Relaxed surfaces of YSnNi4 (F-43m)

Miller indices refer to the conventional cell with roughly a = 7.0 Å. A slab's termination, or an adsorbate's site, needn't be the most stable one. Unless it was free, the lattice is the bulk crystal's, which may come from another functional.

A (100) slab (32 Ni, 8 Sn and 8 Y atoms), relaxed in r2SCAN:
48
Lattice="6.996 0 0 0 6.996 0 0 0 29.292" pbc="T T F"
Y 0 0 7.891
Ni 4.492 0.658 8.7
Ni 6.338 2.504 8.7
Ni 0.658 4.492 8.7
Ni 2.504 6.338 8.7
Sn 2.068 2.068 9.002
Sn 4.928 4.928 9.002
Ni 4.379 2.616 10.155
Ni 2.616 4.379 10.155
Ni 6.133 0.863 10.462
Ni 0.863 6.133 10.462
Y 3.498 0 11.126
Y 0 3.498 11.126
Ni 2.628 2.628 11.943
Ni 4.368 4.368 11.943
Ni 0.872 0.872 12.113
Ni 6.124 6.124 12.113
Sn 5.228 1.768 12.9
Sn 1.768 5.228 12.9
Ni 2.678 0.914 13.772
Ni 0.914 2.678 13.772
Ni 6.082 4.318 13.772
Ni 4.318 6.082 13.772
Y 0 0 14.645
Y 3.498 3.498 14.647
Ni 4.412 0.82 15.519
Ni 6.176 2.584 15.519
Ni 0.82 4.412 15.519
Ni 2.584 6.176 15.519
Sn 1.73 1.73 16.392
Sn 5.266 5.266 16.392
Ni 4.37 2.626 17.179
Ni 2.626 4.37 17.179
Ni 6.126 0.87 17.349
Ni 0.87 6.126 17.349
Y 3.498 0 18.166
Y 0 3.498 18.166
Ni 2.635 2.635 18.83
Ni 4.361 4.361 18.83
Ni 0.881 0.881 19.137
Ni 6.114 6.114 19.137
Sn 5.566 1.43 20.29
Sn 1.43 5.566 20.29
Ni 2.84 0.994 20.592
Ni 0.994 2.84 20.592
Ni 6.002 4.156 20.592
Ni 4.156 6.002 20.592
Y 3.498 3.498 21.401

A (100) slab (16 Ni, 4 Sn and 4 Y atoms), relaxed in r2SCAN with the first 9 atoms held:
24
Lattice="4.9469 0 0 0 4.9469 0 0 0 28.4222" pbc="T T F"
Ni 0 1.23 12.018
Ni 0 3.717 12.018
Sn 2.473 0 12.897
Ni 1.243 2.473 13.776
Ni 3.704 2.473 13.776
Y 0 0 14.646
Ni 2.473 1.243 15.516
Ni 2.473 3.704 15.516
Sn 0 2.473 16.395
Y 0 0 7.693
Ni 2.473 1.28 8.59
Ni 2.473 3.667 8.59
Sn 0 2.473 9.4
Ni 1.221 0 10.259
Ni 3.726 0 10.259
Y 2.473 2.473 11.182
Ni 1.222 0 17.281
Ni 3.724 0 17.281
Y 2.473 2.473 18.154
Ni 0 1.214 18.995
Ni 0 3.733 18.995
Sn 2.473 0 20.128
Ni 1.277 2.473 20.551
Ni 3.67 2.473 20.551

A (111) slab (16 Ni, 4 Sn and 4 Y atoms), relaxed in r2SCAN with the first 8 atoms held:
24
Lattice="4.9469 0 0 -2.4735 4.2842 0 0 0 29.9391" pbc="T T F"
Sn 0 0 13.201
Ni 2.473 1.428 13.698
Y 0 2.856 14.211
Ni 1.23 0.71 15.728
Ni 3.717 0.71 15.728
Ni 2.473 2.864 15.728
Sn 0 2.856 17.24
Ni 0 0 17.737
Sn 2.473 1.428 7.484
Ni 0 1.441 7.759
Ni -1.225 3.563 7.759
Ni 1.225 3.563 7.759
Ni 0 2.856 9.743
Y 0 0 10.097
Ni -1.235 2.143 11.733
Ni 1.235 2.143 11.733
Ni 0 4.282 11.733
Y 2.473 1.428 18.249
Ni 0 1.423 19.766
Ni -1.241 3.573 19.766
Ni 1.241 3.573 19.766
Sn 2.473 1.428 21.318
Ni 0 2.856 21.691
Y 0 0 22.275

A (110) slab (20 Ni, 5 Sn and 5 Y atoms), relaxed in r2SCAN with the first 12 atoms held:
30
Lattice="4.9469 0 0 0 6.996 0 0 0 26.4372" pbc="T T F"
Y 0 0 11.367
Sn 2.473 1.749 11.367
Ni 1.23 4.368 11.367
Ni 3.717 4.368 11.367
Ni 0 2.628 12.597
Ni 2.473 6.126 12.61
Ni 1.243 0.87 13.84
Ni 3.704 0.87 13.84
Y 2.473 3.498 13.84
Sn 0 5.247 13.84
Ni 0 2.628 15.084
Ni 2.473 6.126 15.07
Ni 2.473 6.28 7.876
Ni 0 2.961 7.98
Sn 0 5.697 8.043
Y 2.473 3.696 8.881
Ni 1.214 0.988 8.985
Ni 3.733 0.988 8.985
Ni 0 2.664 10.235
Ni 2.473 6.227 10.201
Y 0 0.013 16.225
Sn 2.473 1.83 16.32
Ni 1.234 4.343 16.342
Ni 3.713 4.343 16.342
Ni 0 2.698 17.617
Ni 2.473 5.964 17.68
Ni 1.243 0.849 18.488
Ni 3.704 0.849 18.488
Sn 0 5.429 18.8
Y 2.473 3.471 18.88

A (311) slab (20 Ni, 5 Sn and 5 Y atoms), relaxed in r2SCAN with the first 11 atoms held:
30
Lattice="4.9469 0 0 -2.4735 8.2035 0 0 0 25.0573" pbc="T T F"
Ni 1.243 2.608 10.82
Ni 3.704 2.608 10.82
Ni 0 6.708 10.808
Sn 2.473 5.22 11.079
Ni 2.473 0.754 11.869
Y 0 4.475 12.661
Ni 2.473 2.979 12.918
Ni -1.243 7.083 12.929
Ni 1.243 7.083 12.929
Sn 0 1.492 13.189
Ni 2.473 5.228 13.978
Ni 2.473 8.111 7.88
Sn 2.473 0.283 8.244
Y 2.473 3.579 8.437
Ni 0 2.104 8.773
Ni -1.266 6.241 8.851
Ni 1.266 6.241 8.851
Ni 0 4.404 9.736
Y 0 0.045 10.524
Y 2.473 0.728 14.705
Ni 2.473 7.41 15.004
Ni 1.25 3.358 15.054
Ni 3.697 3.358 15.054
Sn 0 5.922 15.381
Ni 0 1.477 16.047
Ni -1.191 7.859 16.949
Ni 1.191 7.859 16.949
Ni 0 3.644 17.036
Y 2.473 5.183 17.022
Sn 2.473 2.104 17.458

A (331) slab (28 Ni, 7 Sn and 7 Y atoms), relaxed in r2SCAN with the first 16 atoms held:
42
Lattice="4.9469 0 0 2.4735 10.7815 0 0 0 26.3397" pbc="T T F"
Ni 2.473 0.003 11.454
Ni 3.717 5.386 11.463
Ni 6.177 5.386 11.463
Sn 2.473 2.837 12.064
Ni 2.473 7.383 12.27
Y 4.947 1.135 12.465
Ni 4.947 3.975 13.059
Ni 3.704 9.358 13.068
Ni 6.19 9.358 13.068
Sn 4.947 6.809 13.669
Ni 2.473 0.574 13.875
Y 2.473 5.107 14.07
Ni 1.243 2.549 14.673
Ni 3.704 2.549 14.673
Ni 2.473 7.947 14.664
Sn 0 0 15.274
Y 4.947 0.201 7.764
Ni 4.947 3.132 8.471
Ni 3.706 8.339 8.509
Ni 6.187 8.339 8.509
Sn 4.947 5.863 8.655
Y 2.473 3.945 9.148
Ni 4.947 10.304 9.06
Ni 2.474 6.686 9.769
Ni 1.233 1.445 9.872
Ni 3.714 1.445 9.872
Sn 2.473 9.667 10.488
Ni 4.947 3.396 10.761
Y 4.947 7.919 10.903
Ni 4.947 4.583 15.424
Y 4.947 9.085 15.611
Ni 2.473 1.14 16.171
Ni 3.696 6.559 16.245
Ni 6.198 6.559 16.245
Ni 2.474 8.521 17.103
Y 4.947 2.41 17.266
Sn 2.473 4.513 17.617
Ni 4.947 5.228 17.748
Ni 3.733 10.493 17.69
Ni 6.161 10.493 17.69
Ni 2.473 1.836 18.327
Sn 4.947 7.825 18.346

A (211) slab (32 Ni, 8 Sn and 8 Y atoms), relaxed in r2SCAN with the first 18 atoms held:
48
Lattice="4.9469 0 0 0 12.1174 0 0 0 26.0219" pbc="T T F"
Ni 1.23 10.6 11.232
Ni 3.717 10.6 11.232
Sn 0 1.01 11.942
Ni 2.473 2.522 11.934
Y 0 4.039 11.942
Ni 0 8.591 11.942
Ni 1.243 6.561 12.66
Ni 3.704 6.561 12.66
Y 2.473 0 13.37
Ni 2.473 4.552 13.37
Sn 2.473 9.088 13.37
Ni 0 10.6 13.362
Ni 1.23 2.522 14.088
Ni 3.717 2.522 14.088
Ni 0 0.513 14.798
Sn 0 5.049 14.798
Ni 2.473 6.561 14.79
Y 0 8.078 14.798
Y 2.473 4.059 7.61
Sn 2.473 1.018 7.759
Ni 0 2.242 7.845
Ni 2.473 8.515 7.84
Sn 0 8.671 8.067
Ni 1.262 6.47 8.513
Ni 3.685 6.47 8.513
Ni 2.473 10.651 9
Ni 0 4.49 9.057
Y 0 11.829 9.063
Ni 1.259 2.516 9.819
Ni 3.688 2.516 9.819
Ni 2.473 0.495 10.516
Sn 2.473 5.057 10.49
Y 2.473 8.182 10.454
Ni 0 6.53 10.551
Ni 1.23 10.589 15.525
Ni 3.717 10.589 15.525
Ni 0 2.486 16.149
Ni 2.473 8.563 16.239
Sn 2.473 0.969 16.259
Y 2.473 4.098 16.343
Ni 1.184 6.603 16.842
Ni 3.763 6.603 16.842
Ni 0 4.496 17.452
Ni 2.473 10.527 17.536
Sn 0 8.907 17.744
Y 0 12.008 17.751
Ni 1.245 2.418 18.124
Ni 3.702 2.418 18.124
